Relaxed structures: ScWO4

In ScWO4, every Sc atom was replaced by La or Lu. Each began in the structure of ScWO4, and the atoms and the lattice relaxed within its symmetry.

ScWO4 (Cmmm), relaxed in r2SCAN-L (VASP):
{"group": "Cmmm", "cell": {"a": 6.676, "b": 6.956, "c": 3.024}, "sites": [["O", "4h", 0.2134, 0, 0.5], ["O", "4i", 0, 0.3038, 0], ["Sc", "2a", 0, 0, 0], ["W", "2c", 0, 0.5, 0.5]]}

ScWO4 (Cmmm), relaxed in HSE06 (our DFT code):
{"group": "Cmmm", "cell": {"a": 6.643, "b": 6.95, "c": 2.988}, "sites": [["O", "4h", 0.2158, 0, 0.5], ["O", "4i", 0, 0.3029, 0], ["Sc", "2a", 0, 0, 0], ["W", "2c", 0, 0.5, 0.5]]}

LaWO4 (Cmmm), unstable to distortion according to a learned potential, relaxed in r2SCAN (our DFT code):
{"group": "Cmmm", "cell": {"a": 7.165, "b": 7.196, "c": 3.362}, "sites": [["La", "2a", 0, 0, 0], ["O", "4h", 0.2382, 0, 0.5], ["O", "4i", 0, 0.3335, 0], ["W", "2c", 0, 0.5, 0.5]]}

LaWO4 (Cmmm), unstable to distortion according to a learned potential, relaxed in r2SCAN-L (VASP):
{"group": "Cmmm", "cell": {"a": 7.154, "b": 7.197, "c": 3.385}, "sites": [["La", "2a", 0, 0, 0], ["O", "4h", 0.2359, 0, 0.5], ["O", "4i", 0, 0.3329, 0], ["W", "2c", 0, 0.5, 0.5]]}

LaWO4 (Cmmm), unstable to distortion according to a learned potential, relaxed in HSE06 (our DFT code):
{"group": "Cmmm", "cell": {"a": 7.125, "b": 7.184, "c": 3.361}, "sites": [["La", "2a", 0, 0, 0], ["O", "4h", 0.2376, 0, 0.5], ["O", "4i", 0, 0.3349, 0], ["W", "2c", 0, 0.5, 0.5]]}

LuWO4 (Cmmm), relaxed in r2SCAN (our DFT code):
{"group": "Cmmm", "cell": {"a": 6.722, "b": 6.858, "c": 3.261}, "sites": [["Lu", "2a", 0, 0, 0], ["O", "4h", 0.2184, 0, 0.5], ["O", "4i", 0, 0.3225, 0], ["W", "2c", 0, 0.5, 0.5]]}

LuWO4 (Cmmm), relaxed in r2SCAN-L (VASP):
{"group": "Cmmm", "cell": {"a": 6.748, "b": 6.879, "c": 3.282}, "sites": [["Lu", "2a", 0, 0, 0], ["O", "4h", 0.2176, 0, 0.5], ["O", "4i", 0, 0.3223, 0], ["W", "2c", 0, 0.5, 0.5]]}

LuWO4 (Cmmm), relaxed in HSE06 (our DFT code):
{"group": "Cmmm", "cell": {"a": 6.713, "b": 6.851, "c": 3.272}, "sites": [["Lu", "2a", 0, 0, 0], ["O", "4h", 0.2192, 0, 0.5], ["O", "4i", 0, 0.3253, 0], ["W", "2c", 0, 0.5, 0.5]]}

LuWO4 (Cmmm), held on the lattice of ScWO4, relaxed in r2SCAN (our DFT code):
{"group": "Cmmm", "cell": {"a": 6.654, "b": 6.939, "c": 3.01}, "sites": [["Lu", "2a", 0, 0, 0], ["O", "4h", 0.2209, 0, 0.5], ["O", "4i", 0, 0.3079, 0], ["W", "2c", 0, 0.5, 0.5]]}

LuWO4 (Cmmm), held on the lattice of ScWO4, relaxed in PBEsol (our DFT code):
{"group": "Cmmm", "cell": {"a": 6.653, "b": 6.948, "c": 2.984}, "sites": [["Lu", "2a", 0, 0, 0], ["O", "4h", 0.2202, 0, 0.5], ["O", "4i", 0, 0.3078, 0], ["W", "2c", 0, 0.5, 0.5]]}

LuWO4 (Cmmm), held on the lattice of ScWO4, relaxed in r2SCAN-L (VASP):
{"group": "Cmmm", "cell": {"a": 6.676, "b": 6.956, "c": 3.024}, "sites": [["Lu", "2a", 0, 0, 0], ["O", "4h", 0.2203, 0, 0.5], ["O", "4i", 0, 0.3075, 0], ["W", "2c", 0, 0.5, 0.5]]}

LuWO4 (Cmmm), held on the lattice of ScWO4, relaxed in HSE06 (our DFT code):
{"group": "Cmmm", "cell": {"a": 6.643, "b": 6.95, "c": 2.988}, "sites": [["Lu", "2a", 0, 0, 0], ["O", "4h", 0.2228, 0, 0.5], ["O", "4i", 0, 0.3069, 0], ["W", "2c", 0, 0.5, 0.5]]}
